Relaxed surfaces of Ni3Sn2S2 (R-3m)

Miller indices refer to the conventional cell with roughly a = 5.5 Å, c = 13.2 Å. A slab's termination, or an adsorbate's site, needn't be the most stable one. Unless it was free, the lattice is the bulk crystal's, which may come from another functional.

A (0001) slab with H added as an adsorbate (1 H, 12 Ni, 8 S and 8 Sn atoms), relaxed in r2SCAN with the first 17 atoms held:
29
Lattice="5.5036 0 0 0 9.5325 0 0 0 22.9787" pbc="T T F"
Sn 0 0.051 5.958
S 2.752 7.931 6.517
S 0 3.179 6.562
Ni 1.401 8.726 8.049
Ni 4.103 8.726 8.049
Ni 0 1.617 8.099
Ni 1.32 3.931 8.148
Ni 4.183 3.931 8.148
Ni 2.752 6.43 8.128
Sn 2.752 1.614 8.21
Sn 0 6.325 8.165
S 2.752 4.776 9.48
S 0 9.516 9.503
Sn 2.752 7.937 10.223
Sn 0 3.184 10.255
S 2.752 1.605 10.976
S 0 6.345 10.999
Sn 2.818 4.762 12.291
Ni 4.044 7.187 12.329
Sn 5.481 9.501 12.266
Ni 1.358 2.411 12.435
Ni 4.193 2.411 12.417
Ni 2.693 9.468 12.361
Ni 0.086 4.778 12.503
Ni 1.371 7.095 12.498
H 0.637 5.988 13.447
S 2.764 7.964 13.945
S 0.016 3.16 13.993
Sn 2.767 1.522 14.495

A (0001) slab with H added as an adsorbate (1 H, 12 Ni, 8 S and 8 Sn atoms), relaxed in r2SCAN with the first 17 atoms held:
29
Lattice="5.5036 0 0 0 9.5325 0 0 0 22.9787" pbc="T T F"
Sn 0 0.051 5.958
S 2.752 7.931 6.517
S 0 3.179 6.562
Ni 1.401 8.726 8.049
Ni 4.103 8.726 8.049
Ni 0 1.617 8.099
Ni 1.32 3.931 8.148
Ni 4.183 3.931 8.148
Ni 2.752 6.43 8.128
Sn 2.752 1.614 8.21
Sn 0 6.325 8.165
S 2.752 4.776 9.48
S 0 9.516 9.503
Sn 2.752 7.937 10.223
Sn 0 3.184 10.255
S 2.752 1.605 10.976
S 0 6.345 10.999
Sn 2.752 4.784 12.328
Sn 0 9.525 12.263
Ni 1.336 2.433 12.423
Ni 4.167 2.433 12.423
Ni 2.752 9.442 12.363
Ni 0 4.811 12.518
Ni 1.357 7.137 12.49
Ni 4.147 7.137 12.49
H 0 6.362 13.365
S 0 3.174 13.991
S 2.752 7.961 13.972
Sn 2.752 1.526 14.484

A (0001) slab with H added as an adsorbate (1 H, 12 Ni, 8 S and 8 Sn atoms), relaxed in r2SCAN with the first 17 atoms held:
29
Lattice="5.5036 0 0 0 9.5325 0 0 0 22.9787" pbc="T T F"
Sn 0 0.051 5.958
S 2.752 7.931 6.517
S 0 3.179 6.562
Ni 1.401 8.726 8.049
Ni 4.103 8.726 8.049
Ni 0 1.617 8.099
Ni 1.32 3.931 8.148
Ni 4.183 3.931 8.148
Ni 2.752 6.43 8.128
Sn 2.752 1.614 8.21
Sn 0 6.325 8.165
S 2.752 4.776 9.48
S 0 9.516 9.503
Sn 2.752 7.937 10.223
Sn 0 3.184 10.255
S 2.752 1.605 10.976
S 0 6.345 10.999
Ni 0 4.69 12.338
Sn 2.752 4.793 12.31
Ni 1.419 7.199 12.336
Ni 4.084 7.199 12.336
Ni 1.352 2.391 12.427
Ni 4.152 2.391 12.427
Ni 2.752 9.514 12.396
Sn 0 9.493 12.925
S 0 3.195 13.942
S 2.752 7.929 13.905
Sn 2.752 1.499 14.561
H 0 0.062 14.695

A (0001) slab with CO added as an adsorbate (1 C, 12 Ni, 1 O, 8 S and 8 Sn atoms), relaxed in r2SCAN with the first 17 atoms held:
30
Lattice="5.5036 0 0 0 9.5325 0 0 0 22.9787" pbc="T T F"
Sn 0 0.051 5.958
S 2.752 7.931 6.517
S 0 3.179 6.562
Ni 1.401 8.726 8.049
Ni 4.103 8.726 8.049
Ni 0 1.617 8.099
Ni 1.32 3.931 8.148
Ni 4.183 3.931 8.148
Ni 2.752 6.43 8.128
Sn 2.752 1.614 8.21
Sn 0 6.325 8.165
S 2.752 4.776 9.48
S 0 9.516 9.503
Sn 2.752 7.937 10.223
Sn 0 3.184 10.255
S 2.752 1.605 10.976
S 0 6.345 10.999
Sn 0 0.007 12.249
Sn 2.752 4.751 12.316
Ni 2.752 9.446 12.344
Ni 1.331 2.423 12.416
Ni 4.172 2.424 12.417
Ni 0 4.83 12.613
Ni 1.329 7.125 12.58
Ni 4.174 7.125 12.579
C 5.503 6.344 13.884
S 0 3.122 14.004
S 2.752 8.02 13.984
Sn 2.752 1.523 14.485
O 0 6.371 15.057

A (0001) slab with CO added as an adsorbate (1 C, 12 Ni, 1 O, 8 S and 8 Sn atoms), relaxed in r2SCAN with the first 17 atoms held:
30
Lattice="5.5036 0 0 0 9.5325 0 0 0 22.9787" pbc="T T F"
Sn 0 0.051 5.958
S 2.752 7.931 6.517
S 0 3.179 6.562
Ni 1.401 8.726 8.049
Ni 4.103 8.726 8.049
Ni 0 1.617 8.099
Ni 1.32 3.931 8.148
Ni 4.183 3.931 8.148
Ni 2.752 6.43 8.128
Sn 2.752 1.614 8.21
Sn 0 6.325 8.165
S 2.752 4.776 9.48
S 0 9.516 9.503
Sn 2.752 7.937 10.223
Sn 0 3.184 10.255
S 2.752 1.605 10.976
S 0 6.345 10.999
Sn 0.025 9.512 12.247
Sn 2.688 4.745 12.289
Ni 1.471 7.176 12.339
Ni 2.801 9.468 12.346
Ni 1.312 2.408 12.407
Ni 4.155 2.438 12.415
Ni 5.449 4.84 12.664
Ni 4.201 7.082 12.657
S 5.5 3.096 14.005
C 5.164 6.158 14.024
S 2.707 8.015 13.955
Sn 2.746 1.524 14.487
O 5.351 6.263 15.167

A (0001) slab with CO added as an adsorbate (1 C, 12 Ni, 1 O, 8 S and 8 Sn atoms), relaxed in r2SCAN with the first 17 atoms held:
30
Lattice="5.5036 0 0 0 9.5325 0 0 0 22.9787" pbc="T T F"
Sn 0 0.051 5.958
S 2.752 7.931 6.517
S 0 3.179 6.562
Ni 1.401 8.726 8.049
Ni 4.103 8.726 8.049
Ni 0 1.617 8.099
Ni 1.32 3.931 8.148
Ni 4.183 3.931 8.148
Ni 2.752 6.43 8.128
Sn 2.752 1.614 8.21
Sn 0 6.325 8.165
S 2.752 4.776 9.48
S 0 9.516 9.503
Sn 2.752 7.937 10.223
Sn 0 3.184 10.255
S 2.752 1.605 10.976
S 0 6.345 10.999
Ni 0 4.679 12.323
Sn 2.7 4.806 12.271
Ni 1.401 7.268 12.312
Ni 1.337 2.428 12.358
Ni 2.639 9.512 12.363
Ni 4.115 2.397 12.485
Ni 4.11 7.075 12.495
Sn 5.374 9.507 12.478
S 0.025 3.194 13.953
C 4.27 6.876 14.249
S 1.685 8.613 14.169
Sn 2.53 1.609 14.609
O 4.4 6.689 15.369

A (0001) slab (12 Ni, 8 S and 8 Sn atoms), relaxed in r2SCAN with the first 17 atoms held:
28
Lattice="5.5036 0 0 0 9.5325 0 0 0 22.9787" pbc="T T F"
Sn 0 0.051 5.958
S 2.752 7.931 6.517
S 0 3.179 6.562
Ni 1.401 8.726 8.049
Ni 4.103 8.726 8.049
Ni 0 1.617 8.099
Ni 1.32 3.931 8.148
Ni 4.183 3.931 8.148
Ni 2.752 6.43 8.128
Sn 2.752 1.614 8.21
Sn 0 6.325 8.165
S 2.752 4.776 9.48
S 0 9.516 9.503
Sn 2.752 7.937 10.223
Sn 0 3.184 10.255
S 2.752 1.605 10.976
S 0 6.345 10.999
Ni 0.002 4.688 12.345
Sn 2.752 4.792 12.31
Ni 1.43 7.191 12.334
Ni 4.07 7.191 12.33
Sn 5.503 9.512 12.266
Ni 1.348 2.388 12.436
Ni 4.151 2.397 12.432
Ni 2.754 9.502 12.378
S 2.751 7.946 13.917
S 5.502 3.189 13.961
Sn 2.754 1.531 14.524

A (0001) slab (12 Ni, 8 S and 8 Sn atoms), relaxed in HSE06+D4 with the first 17 atoms held:
28
Lattice="5.5036 0 0 0 9.5325 0 0 0 22.9787" pbc="T T F"
Sn 0 0.051 5.958
S 2.752 7.931 6.517
S 0 3.179 6.562
Ni 1.401 8.726 8.049
Ni 4.103 8.726 8.049
Ni 0 1.617 8.099
Ni 1.32 3.931 8.148
Ni 4.183 3.931 8.148
Ni 2.752 6.43 8.128
Sn 2.752 1.614 8.21
Sn 0 6.325 8.165
S 2.752 4.776 9.48
S 0 9.516 9.503
Sn 2.752 7.937 10.223
Sn 0 3.184 10.255
S 2.752 1.605 10.976
S 0 6.345 10.999
Sn 0 9.512 12.212
Ni 0 4.708 12.335
Sn 2.752 4.793 12.264
Ni 1.416 7.183 12.318
Ni 4.087 7.183 12.318
Ni 2.752 9.494 12.33
Ni 1.352 2.396 12.392
Ni 4.151 2.396 12.392
S 0 3.185 13.911
S 2.752 7.94 13.866
Sn 2.752 1.516 14.538

A (0001) slab with H added as an adsorbate (1 H, 12 Ni, 8 S and 8 Sn atoms), relaxed in HSE06+D4 with the first 17 atoms held:
29
Lattice="5.5036 0 0 0 9.5325 0 0 0 22.9787" pbc="T T F"
Sn 0 0.051 5.958
S 2.752 7.931 6.517
S 0 3.179 6.562
Ni 1.401 8.726 8.049
Ni 4.103 8.726 8.049
Ni 0 1.617 8.099
Ni 1.32 3.931 8.148
Ni 4.183 3.931 8.148
Ni 2.752 6.43 8.128
Sn 2.752 1.614 8.21
Sn 0 6.325 8.165
S 2.752 4.776 9.48
S 0 9.516 9.503
Sn 2.752 7.937 10.223
Sn 0 3.184 10.255
S 2.752 1.605 10.976
S 0 6.345 10.999
Sn 2.817 4.754 12.245
Sn 5.471 9.504 12.217
Ni 4.058 7.182 12.32
Ni 2.695 9.471 12.308
Ni 1.368 2.402 12.391
Ni 4.195 2.375 12.384
Ni 0.077 4.771 12.46
Ni 1.338 7.129 12.474
H 0.634 5.972 13.399
S 0.016 3.144 13.938
S 2.755 7.979 13.893
Sn 2.764 1.487 14.47

A (0001) slab with H added as an adsorbate (1 H, 12 Ni, 8 S and 8 Sn atoms), relaxed in HSE06+D4 with the first 17 atoms held:
29
Lattice="5.5036 0 0 0 9.5325 0 0 0 22.9787" pbc="T T F"
Sn 0 0.051 5.958
S 2.752 7.931 6.517
S 0 3.179 6.562
Ni 1.401 8.726 8.049
Ni 4.103 8.726 8.049
Ni 0 1.617 8.099
Ni 1.32 3.931 8.148
Ni 4.183 3.931 8.148
Ni 2.752 6.43 8.128
Sn 2.752 1.614 8.21
Sn 0 6.325 8.165
S 2.752 4.776 9.48
S 0 9.516 9.503
Sn 2.752 7.937 10.223
Sn 0 3.184 10.255
S 2.752 1.605 10.976
S 0 6.345 10.999
Sn 0 9.53 12.22
Sn 2.752 4.767 12.266
Ni 2.752 9.454 12.308
Ni 1.346 2.415 12.386
Ni 4.158 2.415 12.386
Ni 0 4.793 12.464
Ni 1.349 7.14 12.456
Ni 4.154 7.14 12.456
H 0 6.33 13.334
S 0 3.161 13.936
S 2.752 7.98 13.914
Sn 2.752 1.495 14.463

A (0001) slab with CO added as an adsorbate (1 C, 12 Ni, 1 O, 8 S and 8 Sn atoms), relaxed in HSE06+D4 with the first 17 atoms held:
30
Lattice="5.5036 0 0 0 9.5325 0 0 0 22.9787" pbc="T T F"
Sn 0 0.051 5.958
S 2.752 7.931 6.517
S 0 3.179 6.562
Ni 1.401 8.726 8.049
Ni 4.103 8.726 8.049
Ni 0 1.617 8.099
Ni 1.32 3.931 8.148
Ni 4.183 3.931 8.148
Ni 2.752 6.43 8.128
Sn 2.752 1.614 8.21
Sn 0 6.325 8.165
S 2.752 4.776 9.48
S 0 9.516 9.503
Sn 2.752 7.937 10.223
Sn 0 3.184 10.255
S 2.752 1.605 10.976
S 0 6.345 10.999
Sn 2.673 4.729 12.219
Sn 0.028 9.504 12.206
Ni 1.468 7.167 12.3
Ni 2.792 9.476 12.29
Ni 1.326 2.395 12.38
Ni 4.155 2.419 12.382
Ni 5.442 4.806 12.603
Ni 4.2 7.071 12.614
S 2.714 8.026 13.895
S 0.002 3.08 13.957
C 5.119 6.09 13.976
Sn 2.753 1.492 14.456
O 5.293 6.209 15.108
